Relaxed structures from a DFT study of the reaction Si-O + H2O → Si-OH + H-O of one molecule with one Si-O bond in amorphous CaMgSi2O6

They can include metastable forms, forms that only their symmetry keeps from distorting, and reference structures, such as a clean host or a free molecule. Many lattices were held, and may come from another functional. Learned potentials proposed many of the starting structures, and made any amorphous part.

A cell of the film with the gas or its products, at a minimum along the reaction's path (11 Ca, 2 H, 11 Mg, 67 O and 22 Si atoms), relaxed in r2SCAN+rVV10:
113
Lattice="10.9165 -0.1221 -0.0619 -0.1246 11.3665 -0.1936 -0.0607 -0.1931 11.0046" pbc="T T T"
Mg 10.362 2.613 0.029
O 2.156 9.857 -0.032
Mg 2.45 7.926 0.246
O 8.212 8.399 0.281
O 9.065 5.783 0.488
Ca 9.718 10.282 0.487
O 9.099 1.217 0.658
O 3.685 0.666 0.9
Si 7.53 1.003 0.926
Ca 2.494 2.78 1.011
O 4.587 3.625 0.989
Si 8.479 7.077 1.199
Ca 5.955 8.616 1.178
Si 2.491 10.881 1.159
Ca 0.273 5.797 1.52
O 4.089 7.087 1.46
O 6.769 2.218 1.657
O 7.136 11.063 1.656
O 10.755 3.443 1.824
O 1.197 0.217 1.888
O 1.645 7.566 1.991
Si 5.594 3.228 2.13
O 7.139 6.917 2.051
O 9.757 7.35 2.272
O 3.149 10.144 2.448
Si 2.981 6.888 2.645
Ca 5.146 0.005 2.832
O 6.376 4.456 2.844
O 9.815 9.95 2.8
O 2.615 5.386 3.074
O 2.059 2.277 3.231
Si 10.261 3.01 3.304
Si 1.145 0.961 3.395
O 4.856 2.371 3.361
Si 9.95 8.489 3.414
O 5.846 8.965 3.397
O 10.463 1.364 3.478
O 8.66 3.28 3.556
Ca 8.504 0.183 3.902
Mg 7.008 7.176 3.928
O 3.386 7.904 3.943
Mg 1.949 9.46 3.951
Si 7.398 4.183 4.085
Mg 2.135 3.945 4.24
O 8.638 8.247 4.416
O 0.326 8.294 4.397
Si 4.735 8.648 4.511
O 1.542 -0.009 4.597
O 0.168 3.816 4.574
O 6.354 0.734 4.676
O 7.813 5.565 4.771
Si 5.481 2.096 4.886
H 9.577 5.486 5.049
O 6.501 3.33 5.147
O 5.496 7.399 5.347
O 4.54 9.961 5.407
O 8.094 10.412 5.804
O 10.012 5.544 5.926
H 0.042 6.043 5.859
Si 8.656 8.897 5.939
O 4.323 1.855 5.954
O 1.283 6.648 5.98
O 1.996 9.259 5.976
Mg 6.163 10.896 6.042
O 2.615 4.293 6.101
Si 0.772 8.296 6.222
O 8.875 2.076 6.262
Mg 10.479 3.438 6.442
O 10.207 9.029 6.41
Ca 2.803 11.21 6.445
O 7.82 7.892 6.828
Si 2.291 5.683 6.855
Mg 8.318 5.971 6.89
Si 5.193 6.901 6.878
O 3.647 6.528 7.015
O 6.206 5.648 7.175
Ca 9.949 0.156 7.35
Mg 3.588 3.037 7.332
Si 8.124 2.731 7.532
O 0.503 2.295 7.661
O 6.532 3.047 7.749
O 8.826 4.173 7.778
O 0.844 8.011 7.954
O 5.429 8.089 7.951
O 6.237 0.141 8.052
O 1.521 5.177 8.213
O 1.039 -0.084 8.35
Si 5.985 4.462 8.372
O 2.988 1.594 8.503
O 3.421 9.839 8.512
O 4.422 4.264 8.615
O 8.443 1.642 8.742
O 9.348 6.729 8.693
Si 1.367 1.476 8.772
O 8.395 10.502 8.949
Si 7.464 0.334 9.073
Si 10.698 7.512 9.106
Ca 7.567 8.432 9.093
Si 4.381 8.677 9.127
Mg 1.477 9.699 9.074
O 6.767 5.048 9.644
Mg 8.813 5.033 9.666
Ca 4.514 0.27 9.779
Si 1.053 5.056 9.77
O 3.631 7.415 9.786
O 10.584 8.917 9.845
O 10.602 4.114 9.96
O 5.456 9.362 10.14
O 0.703 6.663 10.195
O 1.005 1.754 10.329
O 6.699 0.694 10.483
Ca 4.4 5.307 10.755
O 2.149 4.677 10.877

A cell of the film with the gas or its products, at a minimum along the reaction's path (11 Ca, 2 H, 11 Mg, 67 O and 22 Si atoms), relaxed in r2SCAN+rVV10:
113
Lattice="10.9165 -0.1221 -0.0619 -0.1246 11.3665 -0.1936 -0.0607 -0.1931 11.0046" pbc="T T T"
O 2.113 9.826 -0.005
Mg 10.379 2.596 0.115
O 8.081 8.381 0.193
Mg 2.483 7.913 0.327
Ca 9.524 10.299 0.368
O 9.001 5.786 0.474
O 9.017 1.314 0.762
O 3.647 0.641 0.941
Si 7.44 1.059 0.964
Ca 2.505 2.785 1.064
O 4.604 3.67 1.069
Si 8.392 7.096 1.143
Ca 5.923 8.676 1.19
Si 2.437 10.86 1.188
Ca 0.174 5.825 1.423
O 4.103 7.093 1.443
O 7.028 11.023 1.528
O 1.168 0.221 1.934
O 6.65 2.146 1.865
O -0.024 3.599 1.955
O 7.089 6.947 2.048
O 1.657 7.378 2.019
Si 5.579 3.315 2.249
O 9.676 7.471 2.17
O 3.096 10.098 2.461
Si 3.047 6.794 2.662
O 9.693 10.086 2.689
Ca 5.089 0.027 2.824
O 6.475 4.507 2.892
O 2.88 5.272 3.116
O 2.111 2.209 3.303
Si 9.807 8.631 3.307
Si 10.39 3.094 3.389
O 5.793 8.984 3.415
Si 1.16 0.921 3.455
O 4.773 2.594 3.531
O 10.536 1.45 3.605
O 8.789 3.382 3.563
Ca 8.512 0.317 3.927
Mg 6.981 7.195 3.932
O 3.373 7.866 3.933
Mg 1.896 9.348 3.97
Si 7.526 4.255 4.119
Mg 2.397 3.84 4.282
O 0.172 8.379 4.274
O 8.505 8.435 4.339
O 6.378 0.773 4.525
Si 4.696 8.637 4.523
O 1.527 -0.089 4.636
O 0.272 3.955 4.679
O 7.932 5.641 4.809
Si 5.583 2.137 4.905
H 9.998 6.552 5.049
O 6.66 3.331 5.155
H 0.891 5.636 5.256
O 5.455 7.372 5.349
O 4.438 9.935 5.432
O 1.586 6.163 5.691
O 7.884 10.556 5.811
Si 8.489 9.068 5.882
O 10.168 6.77 5.977
O 1.769 9.012 5.968
Mg 5.955 11.109 6.041
O 4.623 1.66 6.094
O 8.975 2.02 6.206
O 2.859 3.943 6.19
Si 0.352 8.269 6.165
O 10.048 9.338 6.327
Mg 10.631 3.301 6.492
Ca 2.628 10.949 6.507
Si 2.438 5.364 6.834
Mg 8.439 6.107 6.804
O 7.737 8.01 6.788
Si 5.19 6.846 6.874
O 3.683 6.347 7.056
O 6.263 5.653 7.188
Ca 9.914 0.142 7.404
Si 8.226 2.764 7.427
Mg 3.806 2.777 7.457
O 9.005 4.205 7.553
O 0.535 2.17 7.724
O 6.649 3.088 7.682
O 0.609 7.919 7.85
O 5.354 8.033 7.96
O 6.212 0.153 8.125
O 1.495 5.007 8.135
O 0.858 11.182 8.259
Si 6.048 4.448 8.357
O 3.316 9.738 8.488
O 2.995 1.432 8.581
O 4.503 4.163 8.638
O 8.469 1.695 8.689
O 9.186 6.714 8.705
Si 1.374 1.362 8.857
Ca 7.464 8.503 9.03
Si 7.436 0.452 9.118
Si 10.579 7.433 9.078
Si 4.288 8.599 9.115
Mg 1.395 9.561 9.104
O 8.341 10.6 9.136
Mg 8.803 5.003 9.646
Si 1.035 4.969 9.712
O 6.815 4.974 9.652
Ca 4.494 0.136 9.838
O 3.535 7.347 9.781
O 10.528 8.818 9.867
O 10.568 4.049 9.958
O 0.632 6.566 10.098
O 5.335 9.332 10.128
O 1.005 1.707 10.399
O 6.648 0.915 10.493
Ca 4.397 5.277 10.742
O 2.144 4.617 10.815

A cell of the film after the reaction (11 Ca, 2 H, 11 Mg, 67 O and 22 Si atoms), relaxed in r2SCAN+rVV10:
113
Lattice="10.9165 -0.1221 -0.0619 -0.1246 11.3665 -0.1936 -0.0607 -0.1931 11.0046" pbc="T T T"
O 2.131 9.885 0.007
Mg 10.399 2.607 0.101
O 8.077 8.355 0.194
Mg 2.446 7.942 0.268
Ca 9.484 10.29 0.389
O 9.03 5.772 0.46
O 9.046 1.304 0.7
Si 7.474 1.068 0.941
O 3.688 0.658 0.985
O 4.592 3.665 1.057
Si 8.398 7.065 1.138
Ca 2.493 2.818 1.158
Ca 5.913 8.618 1.155
Si 2.457 10.896 1.222
O 4.08 7.096 1.416
Ca 0.194 5.819 1.462
O 7.088 11.043 1.54
O 6.708 2.198 1.793
O 10.831 3.472 1.908
O 1.227 0.307 1.983
O 7.083 6.899 2.026
O 1.632 7.471 1.979
Si 5.575 3.282 2.221
O 9.663 7.432 2.187
O 3.098 10.096 2.484
Si 2.994 6.812 2.596
O 9.708 10.051 2.682
Ca 5.131 -0.023 2.804
O 6.399 4.494 2.925
O 2.72 5.288 2.999
Si 9.806 8.597 3.314
O 2.055 2.328 3.417
Si 10.305 3.074 3.396
O 5.756 8.941 3.368
Si 1.171 0.989 3.514
O 4.792 2.466 3.453
O 8.691 3.299 3.548
O 10.508 1.434 3.619
Ca 8.514 0.279 3.919
Mg 6.996 7.138 3.913
Mg 1.867 9.389 3.948
O 3.339 7.801 3.951
Si 7.467 4.21 4.133
O 0.174 8.393 4.286
O 8.488 8.423 4.33
Mg 2.142 4.05 4.361
O 6.391 0.727 4.514
Si 4.686 8.604 4.501
O 1.534 -0.059 4.669
O 0.12 3.965 4.697
O 7.908 5.585 4.816
Si 5.553 2.072 4.868
O 6.58 3.298 5.163
H 2.27 6.816 5.246
H 10.615 6.199 5.275
O 5.465 7.353 5.331
O 4.429 9.895 5.414
O 1.757 6.056 5.59
O 7.854 10.53 5.82
O 1.795 8.954 5.947
Si 8.467 9.05 5.87
O 10.304 6.734 6.022
Mg 5.93 11.094 6.036
O 4.608 1.571 6.063
O 8.94 2.011 6.211
O 2.876 3.895 6.221
Si 0.336 8.311 6.201
O 10.024 9.337 6.325
Mg 10.589 3.301 6.497
Ca 2.644 10.949 6.509
Mg 8.508 6.087 6.747
O 7.762 7.96 6.775
Si 2.515 5.326 6.864
Si 5.246 6.856 6.875
O 3.75 6.329 7.083
O 6.304 5.662 7.204
Ca 9.898 0.153 7.411
Mg 3.877 2.736 7.441
Si 8.196 2.752 7.434
O 8.979 4.194 7.563
O 0.512 2.196 7.744
O 6.62 3.083 7.692
O 0.625 8.027 7.896
O 5.374 8.07 7.936
O 6.178 0.15 8.118
O 1.498 5.066 8.12
O 0.852 11.206 8.245
Si 6.052 4.46 8.365
O 3.316 9.752 8.487
O 2.999 1.429 8.555
O 4.501 4.174 8.628
O 8.441 1.677 8.688
O 9.227 6.725 8.702
Si 1.379 1.386 8.852
Ca 7.482 8.469 9.022
Si 7.416 0.421 9.101
Si 10.601 7.462 9.107
Si 4.301 8.617 9.1
Mg 1.39 9.617 9.136
O 8.328 10.57 9.088
Mg 8.813 5.008 9.629
Si 1.047 4.986 9.706
O 6.815 4.981 9.665
O 3.554 7.361 9.764
Ca 4.477 0.149 9.86
O 10.583 4.061 9.933
O 10.542 8.826 9.934
O 0.667 6.587 10.105
O 5.345 9.341 10.121
O 1.042 1.723 10.404
O 6.646 0.868 10.488
Ca 4.387 5.265 10.734
O 2.149 4.62 10.808

A cell of the film with the gas or its products, at a minimum along the reaction's path (11 Ca, 2 H, 11 Mg, 67 O and 22 Si atoms), relaxed in r2SCAN+rVV10:
113
Lattice="11.088 0.1315 -0.0859 0.1292 11.3182 0.2728 -0.0881 0.2735 10.9862" pbc="T T T"
Ca 3.633 3.883 0.09
O 2.631 0.259 0.316
O 0.08 6.558 0.386
Ca 7.055 5.254 0.563
O 8.645 7.305 0.655
O 4.948 7.828 0.842
O 1.874 8.937 0.814
O 5.356 10.459 0.85
O 9.282 4.847 0.855
O 9.157 9.906 1.116
O 1.609 4.272 1.196
Mg 1.88 6.232 1.153
Si 9.878 6.325 1.239
O 6.772 2.582 1.301
Mg 4.052 0.78 1.519
O 5.009 4.962 1.665
Si 5.158 9.099 1.848
O 3.059 2.361 2.345
Si 1.769 3.349 2.523
Si 2.208 8.851 2.469
O 3.714 9.485 2.498
O 0.365 2.431 2.694
O 10.207 6.252 2.796
O 2.101 7.278 2.761
O 5.606 0.744 2.897
Si 6.538 2.09 2.864
Ca 9.22 4.032 3.038
O 6.271 9.047 2.958
Ca 10.043 10.261 3.036
Si 5.606 4.839 3.155
O 7.202 5.203 3.155
O 1.199 9.782 3.272
O 8.02 2.046 3.446
O 5.569 3.225 3.577
O 1.761 4.355 3.8
Si 0.198 1.861 4.25
O 10.525 0.559 4.282
O 4.894 5.714 4.349
Mg 6.415 10.417 4.333
Ca 3.965 1.623 4.441
Ca 0.755 6.47 4.392
O 10.101 8.66 4.682
O 10.215 2.997 4.841
O 8.296 10.522 4.925
O 3.599 10.73 4.929
Mg 8.669 1.11 5.023
O 1.644 1.734 4.955
O 3.915 8.037 5.228
Ca 7.407 6.072 5.427
Ca 1.396 10.575 5.391
O 6.379 1.303 5.557
Mg 2.237 3.849 5.573
H 0.09 8.396 5.583
Si 4.209 6.466 5.653
Si 8.956 9.212 5.677
Si 4.106 9.522 5.844
O 1.072 8.258 5.966
O 3.932 3.112 6.091
O 2.784 5.788 6.077
O 7.882 8.141 6.129
O 9.531 5.46 6.243
O 5.631 9.842 6.241
Si 6.795 2.544 6.539
O 6.657 4.127 6.505
Mg 10.08 3.573 6.627
O 5.34 6.542 6.822
O 8.359 2.165 6.919
H 1.054 8.151 6.939
O 9.856 9.787 7.019
O 1.052 3.556 7.115
O 3.139 9.681 7.195
Mg 6.07 11.353 7.438
Si 4.294 3.004 7.632
O 5.686 2.093 7.783
Si 9.363 5.688 7.866
Ca 6.547 8.193 7.966
O 7.561 10.351 8.112
O 3.064 2.015 8.247
O 7.89 6.247 8.248
Mg 6.095 5.223 8.271
Ca 2.107 5.782 8.307
Si 1.563 2.748 8.413
Si 9.105 10.249 8.385
O 9.542 4.141 8.463
O 4.286 4.33 8.524
O 10.695 6.383 8.494
O 9.52 0.349 8.649
O 1.586 8.108 8.679
Si 2.831 9.114 8.675
O 0.628 1.481 8.755
Mg 8.42 2.647 8.975
O 4.174 8.392 9.245
O 5.233 11.008 9.238
Mg 3.628 0.753 9.647
O 1.709 3.822 9.59
Mg 11.022 7.897 9.568
O 9.435 9.125 9.61
O 2.439 10.439 9.557
Si 10.554 1.053 9.681
O 6.866 3.559 9.846
O 5.696 6.447 9.908
O 6.98 0.929 10.36
O 9.795 2.247 10.384
Ca 10.786 4.337 10.483
Si 4.45 7.292 10.471
O 7.05 9.444 10.516
Si 6.226 10.85 10.494
O 3.078 6.432 10.624
O 4.674 2.104 10.801
Si 6.281 2.377 10.782
O 0.234 11.081 10.95
Si 8.55 9.124 11.094
Si 1.774 10.644 11.068

A cell of the film with the gas or its products, at a minimum along the reaction's path (11 Ca, 2 H, 11 Mg, 67 O and 22 Si atoms), relaxed in r2SCAN+rVV10:
113
Lattice="11.088 0.1315 -0.0859 0.1292 11.3182 0.2728 -0.0881 0.2735 10.9862" pbc="T T T"
Ca 3.694 3.91 0.157
O 0.102 6.442 0.248
O 2.681 0.288 0.313
Ca 7.073 5.255 0.667
O 8.724 7.331 0.652
O 4.92 7.871 0.883
O 1.828 9.015 0.886
O 5.424 10.453 0.915
O 9.312 4.832 0.966
O 9.172 9.988 0.969
Mg 1.926 6.275 1.054
Si 9.938 6.323 1.201
O 6.75 2.691 1.299
O 1.686 4.332 1.277
Mg 4.078 0.812 1.535
O 5.043 5.002 1.747
Si 5.157 9.121 1.915
O 3.052 2.381 2.398
Si 2.252 8.831 2.506
O 3.707 9.578 2.536
Si 1.82 3.421 2.612
O 10.372 6.353 2.749
O 2.313 7.237 2.658
Si 6.55 2.116 2.849
O 0.354 2.591 2.795
Ca 10.065 10.43 2.842
O 5.548 0.858 2.855
O 6.231 8.903 3.038
Ca 9.245 4.091 3.224
Si 5.651 4.867 3.229
O 7.246 5.262 3.233
O 8.074 2.025 3.335
H 9.676 7.649 3.518
O 1.157 9.484 3.47
O 5.657 3.266 3.66
O 9.35 8.529 3.82
O 1.844 4.434 3.871
O 10.684 0.531 4.165
Si 0.234 1.877 4.312
Ca 1.043 6.543 4.342
Ca 3.983 1.594 4.447
O 4.943 5.753 4.424
Mg 6.915 9.494 4.711
Mg 8.688 1.049 4.9
O 1.666 1.875 5.029
O 10.136 2.82 4.996
O 8.65 10.434 4.959
O 3.413 10.775 5.051
O 3.872 8.088 5.196
Ca 7.343 6.016 5.534
Si 9.337 8.962 5.509
Mg 2.259 3.843 5.626
O 10.849 8.059 5.648
Ca 1.234 10.407 5.554
O 6.801 1.363 5.733
Si 4.216 6.534 5.679
Si 4.057 9.571 5.859
O 7.968 8.177 5.987
O 3.967 3.121 6.09
O 2.775 5.88 6.085
O 9.408 5.282 6.222
O 5.598 9.844 6.269
O 6.596 4.155 6.635
H 10.9 7.718 6.586
Si 6.948 2.607 6.77
Mg 10.126 3.527 6.783
O 5.329 6.646 6.859
O 10.016 9.789 6.984
O 1.099 3.668 7.194
O 3.06 9.561 7.204
O 8.452 2.444 7.367
Mg 6.182 11.383 7.448
Si 4.327 3.033 7.63
O 5.679 2.082 7.822
Si 9.391 5.793 7.787
O 10.656 6.777 8.008
Ca 6.608 8.237 8.02
O 7.636 10.308 8.041
O 7.891 6.29 8.175
O 3.075 2.062 8.269
Mg 6.081 5.277 8.33
Ca 2.169 5.805 8.337
Si 9.186 10.213 8.294
Si 1.595 2.817 8.474
O 4.284 4.372 8.512
O 9.785 4.446 8.681
Si 2.857 9.083 8.735
O 0.594 1.588 8.761
O 1.67 8.046 8.859
O 9.751 11.589 8.883
Mg 8.522 3.075 9.197
O 4.252 8.43 9.271
O 5.294 11.024 9.263
Mg 11.012 7.892 9.48
O 9.437 9.078 9.549
Mg 3.677 0.78 9.635
O 2.467 10.447 9.573
Si 10.531 1.067 9.653
O 1.751 3.859 9.68
O 6.816 3.654 9.893
O 5.786 6.5 9.966
O 6.983 0.961 10.432
O 9.777 2.237 10.416
Si 4.515 7.329 10.499
O 7.061 9.437 10.486
Si 6.262 10.866 10.542
O 3.174 6.421 10.611
O 4.676 2.133 10.805
Si 6.279 2.411 10.801
Ca 10.92 4.182 10.773
Si 8.579 9.134 11.025
O 0.277 11.182 10.986
Si 1.798 10.69 11.077

A cell of the film after the reaction (11 Ca, 2 H, 11 Mg, 67 O and 22 Si atoms), relaxed in r2SCAN+rVV10:
113
Lattice="11.088 0.1315 -0.0859 0.1292 11.3182 0.2728 -0.0881 0.2735 10.9862" pbc="T T T"
Ca 3.66 3.902 0.151
O 2.675 0.266 0.297
O 0.118 6.644 0.444
Ca 7.092 5.287 0.594
O 8.694 7.394 0.749
O 9.332 4.922 0.907
O 4.896 7.881 0.851
O 1.894 8.97 0.872
O 5.413 10.458 0.91
O 9.11 10.062 1.066
O 1.627 4.357 1.23
Mg 1.931 6.313 1.159
O 6.85 2.682 1.284
Si 9.924 6.398 1.289
Mg 4.082 0.826 1.504
O 5.069 5.007 1.7
Si 5.154 9.113 1.907
O 3.098 2.422 2.304
Si 1.814 3.397 2.527
Si 2.211 8.904 2.53
O 3.716 9.545 2.556
O 0.412 2.476 2.697
O 5.574 0.864 2.783
Si 6.579 2.109 2.832
O 2.14 7.321 2.801
O 10.254 6.324 2.864
Ca 10.021 10.564 2.93
Ca 9.224 4.032 3.046
O 6.246 8.888 3.017
Si 5.665 4.875 3.19
O 7.258 5.272 3.212
O 8.072 2.01 3.42
O 1.168 9.791 3.358
O 5.676 3.272 3.612
H 9.672 7.699 3.589
O 1.848 4.371 3.825
O 9.398 8.592 3.907
O 10.55 0.683 4.338
Si 0.244 1.962 4.277
Ca 4.087 1.603 4.424
O 4.918 5.729 4.381
Ca 0.928 6.41 4.435
Mg 6.951 9.424 4.713
O 10.335 3.184 4.835
O 1.696 1.787 4.969
O 3.566 10.771 5.019
Mg 8.59 1.047 5.054
O 8.62 10.452 5.076
O 3.871 8.043 5.214
Ca 7.446 6.007 5.515
Ca 1.373 10.66 5.463
O 6.465 1.312 5.598
Mg 2.263 3.788 5.597
Si 9.376 9.023 5.606
Si 4.226 6.483 5.672
O 11.001 8.281 5.67
Si 4.096 9.526 5.848
O 8.041 8.154 6.048
O 3.984 3.112 6.097
O 2.78 5.828 6.093
O 9.538 5.455 6.318
O 5.636 9.723 6.301
Si 6.838 2.549 6.594
O 6.672 4.13 6.578
Mg 10.099 3.57 6.666
H 0.188 8.108 6.69
O 5.373 6.582 6.825
O 8.417 2.2 6.945
O 9.995 9.792 7.125
O 1.085 3.578 7.165
O 3.056 9.609 7.162
Mg 6.104 11.329 7.428
Si 4.324 3.008 7.642
O 5.705 2.082 7.809
Si 9.381 5.669 7.936
Ca 6.621 8.193 8.023
O 7.601 10.341 8.093
O 3.084 2.02 8.253
Mg 6.118 5.214 8.331
O 7.908 6.254 8.289
Ca 2.112 5.776 8.354
Si 9.143 10.27 8.399
Si 1.586 2.747 8.454
O 9.565 4.127 8.526
O 4.301 4.34 8.529
O 10.7 6.367 8.579
O 9.489 0.386 8.72
O 1.575 8.069 8.708
Si 2.807 9.075 8.67
O 0.637 1.479 8.767
Mg 8.462 2.611 9.019
O 4.178 8.385 9.219
O 5.269 11.008 9.265
Mg 3.669 0.767 9.641
Mg 11.019 7.922 9.594
O 9.446 9.148 9.647
O 2.455 10.415 9.555
Si 10.577 1.06 9.72
O 1.734 3.799 9.65
O 6.897 3.58 9.824
O 5.731 6.487 9.94
O 6.996 0.955 10.384
O 9.847 2.256 10.452
Ca 10.816 4.349 10.537
Si 4.465 7.323 10.479
O 7.059 9.443 10.515
Si 6.25 10.863 10.535
O 3.11 6.437 10.63
O 4.708 2.14 10.803
Si 6.313 2.417 10.791
O 0.271 11.083 10.974
Si 8.564 9.189 11.119
Si 1.814 10.647 11.069

A cell of the film with the gas or its products, at a minimum along the reaction's path (11 Ca, 2 H, 11 Mg, 67 O and 22 Si atoms), relaxed in r2SCAN+rVV10:
113
Lattice="10.9165 -0.1221 -0.0619 -0.1246 11.3665 -0.1936 -0.0607 -0.1931 11.0046" pbc="T T T"
Mg 10.4 2.603 0.003
O 2.14 9.852 -0.048
Mg 2.444 7.919 0.225
O 8.21 8.435 0.284
O 9.077 5.816 0.45
Ca 9.775 10.287 0.49
O 9.155 1.184 0.592
O 3.7 0.648 0.885
Si 7.579 1.062 0.896
Ca 2.528 2.776 1.007
O 4.604 3.635 0.964
Ca 5.918 8.56 1.145
Si 2.498 10.875 1.14
Si 8.487 7.099 1.178
O 4.083 7.068 1.44
O 6.923 2.417 1.462
Ca 0.27 5.795 1.496
O 7.136 11.211 1.721
O 10.759 3.444 1.806
O 1.21 0.227 1.87
O 7.148 6.91 2.026
O 1.643 7.556 1.971
Si 5.667 3.247 2.057
O 9.762 7.359 2.255
O 3.137 10.117 2.426
Si 2.974 6.873 2.624
O 6.367 4.481 2.848
O 9.823 9.957 2.799
Ca 5.153 -0.067 2.869
O 2.607 5.372 3.049
O 2.091 2.274 3.226
O 4.992 2.294 3.256
Si 10.266 3.015 3.287
Si 1.163 0.966 3.38
Si 9.952 8.492 3.405
O 5.833 8.946 3.359
O 10.482 1.372 3.462
O 8.664 3.281 3.543
Ca 8.523 0.208 3.922
Mg 7.014 7.167 3.904
O 3.382 7.883 3.925
Mg 1.945 9.45 3.932
Si 7.403 4.188 4.071
Mg 2.135 3.944 4.231
O 8.64 8.242 4.403
O 0.329 8.288 4.383
Si 4.732 8.629 4.485
O 1.551 -0.014 4.578
O 0.172 3.819 4.558
O 6.377 0.709 4.7
Si 5.511 2.079 4.835
O 7.821 5.566 4.762
H 9.595 5.49 5.031
O 6.509 3.323 5.123
O 5.501 7.394 5.327
O 4.544 9.954 5.368
H 0.056 6.042 5.847
O 8.103 10.399 5.796
O 4.303 1.873 5.855
O 10.023 5.547 5.911
Si 8.662 8.886 5.929
O 1.295 6.645 5.963
O 2.002 9.256 5.958
Mg 6.173 10.864 6.042
O 2.624 4.296 6.083
O 8.883 2.061 6.238
Si 0.781 8.29 6.207
Mg 10.483 3.435 6.428
O 10.214 9.014 6.398
Ca 2.811 11.211 6.415
Si 2.301 5.681 6.842
O 7.821 7.882 6.814
Mg 8.323 5.962 6.867
Si 5.202 6.899 6.86
O 3.655 6.528 7.004
O 6.21 5.641 7.149
Ca 9.956 0.144 7.342
Mg 3.615 3.029 7.281
Si 8.126 2.718 7.505
O 0.515 2.293 7.641
O 6.534 3.041 7.718
O 8.832 4.159 7.75
O 0.858 8.005 7.939
O 5.438 8.087 7.932
O 6.226 0.141 8.039
O 1.525 5.175 8.195
O 1.052 -0.085 8.334
Si 5.991 4.455 8.344
O 3.011 1.583 8.449
O 3.43 9.835 8.499
O 4.427 4.255 8.584
Si 1.392 1.476 8.742
O 8.438 1.634 8.719
O 9.358 6.717 8.669
O 8.404 10.488 8.872
Si 7.469 0.318 9.046
Si 10.705 7.505 9.084
Ca 7.588 8.426 9.083
Si 4.39 8.673 9.11
Mg 1.484 9.694 9.051
O 6.772 5.044 9.615
Mg 8.816 5.022 9.644
Ca 4.529 0.266 9.767
Si 1.058 5.05 9.752
O 3.64 7.413 9.774
O 10.579 8.91 9.82
O 10.607 4.109 9.942
O 5.466 9.35 10.126
O 0.71 6.658 10.177
O 1.055 1.765 10.304
O 6.727 0.64 10.473
Ca 4.393 5.298 10.716
O 2.153 4.671 10.858

A cell of the film after the reaction (11 Ca, 2 H, 11 Mg, 67 O and 22 Si atoms), relaxed in r2SCAN+rVV10:
113
Lattice="10.9165 -0.1221 -0.0619 -0.1246 11.3665 -0.1936 -0.0607 -0.1931 11.0046" pbc="T T T"
O 2.211 4.825 -0.069
O 7.871 8.289 0.042
Mg 10.348 2.549 0.117
O 2.116 9.685 0.151
Mg 2.432 7.73 0.332
Ca 9.255 10.258 0.313
O 8.873 5.745 0.472
O 8.973 1.272 0.682
Si 7.393 1.033 0.834
O 3.653 0.576 0.883
O 4.607 3.619 1.019
Ca 2.527 2.729 1.057
Si 8.28 7.1 1.061
Ca 5.839 8.688 1.192
Si 2.488 10.807 1.253
O 6.905 10.957 1.275
Ca -0.021 5.756 1.44
O 4.065 7.052 1.439
O 6.629 2.069 1.805
O 10.785 3.446 1.869
O 9.636 7.661 1.891
O 1.262 0.205 2.043
O 7.074 6.987 2.089
O 1.644 7.144 2.113
Si 5.572 3.255 2.204
O 3.226 10.143 2.537
O 9.434 10.268 2.619
Si 3.135 6.73 2.739
Ca 5.178 0.097 2.777
O 6.475 4.449 2.818
H 0.941 7.931 2.86
Si 9.804 8.798 3.059
O 2.103 2.333 3.29
O 3.127 5.265 3.325
Si 10.323 3.08 3.376
Si 1.234 1 3.506
O 4.8 2.47 3.451
O 0.435 8.663 3.529
O 5.882 8.977 3.496
O 10.59 1.463 3.637
O 8.7 3.229 3.554
O 3.389 7.906 3.916
Mg 7.099 7.222 3.982
Ca 8.54 0.543 4.095
Si 7.478 4.199 4.082
Mg 2.058 9.571 4.111
Mg 2.217 3.952 4.323
O 8.755 8.365 4.26
Si 4.741 8.587 4.547
O 0.161 4.052 4.597
O 1.643 0.078 4.747
O 6.311 0.743 4.665
O 7.941 5.567 4.757
Si 5.484 2.13 4.932
O 6.577 3.322 5.118
H 10.576 6.107 5.342
O 5.448 7.269 5.326
O 4.445 9.848 5.5
O 8.089 10.455 5.748
Si 8.707 8.948 5.819
O 10.194 6.801 5.905
O 4.382 1.864 6.037
O 1.54 6.567 6.036
O 1.71 9.066 5.962
Mg 6.124 10.845 5.982
O 9.076 1.969 6.108
O 2.356 4.015 6.27
Si 0.605 7.992 6.441
O 10.203 9.147 6.414
Mg -0.064 3.44 6.517
O 7.768 7.94 6.629
Ca 2.686 10.957 6.624
Mg 8.496 6.042 6.709
Si 2.303 5.505 6.926
Si 5.226 6.728 6.851
O 3.8 6.068 7.062
O 6.354 5.596 7.201
Ca 10.01 0.039 7.349
Si 8.364 2.716 7.35
Mg 3.539 2.863 7.433
O 9.14 4.157 7.496
O 6.787 3.022 7.607
O 0.558 2.131 7.758
O 5.299 7.964 7.902
O 6.25 0.081 8.006
O 0.733 7.9 8.113
Si 6.103 4.32 8.309
O 1.516 5.124 8.321
O 0.86 11.15 8.361
O 3.266 9.685 8.535
O 2.986 1.411 8.615
O 8.57 1.601 8.581
O 4.564 4.021 8.6
O 9.232 6.695 8.713
Si 1.37 1.335 8.914
Ca 7.405 8.464 8.894
Si 7.462 0.426 9.005
Si 4.26 8.53 9.1
O 8.306 10.539 9.09
Si 10.564 7.431 9.237
Mg 1.379 9.571 9.28
O 6.833 4.84 9.631
Mg 8.796 4.968 9.625
Ca 4.538 0.105 9.801
O 3.526 7.268 9.772
Si 1.03 4.988 9.853
O 10.561 4.061 10.049
O 10.474 8.826 9.988
O 5.324 9.279 10.07
O 6.656 0.984 10.34
O 0.588 6.573 10.309
O 1.003 1.714 10.442
Ca 4.45 5.207 10.686
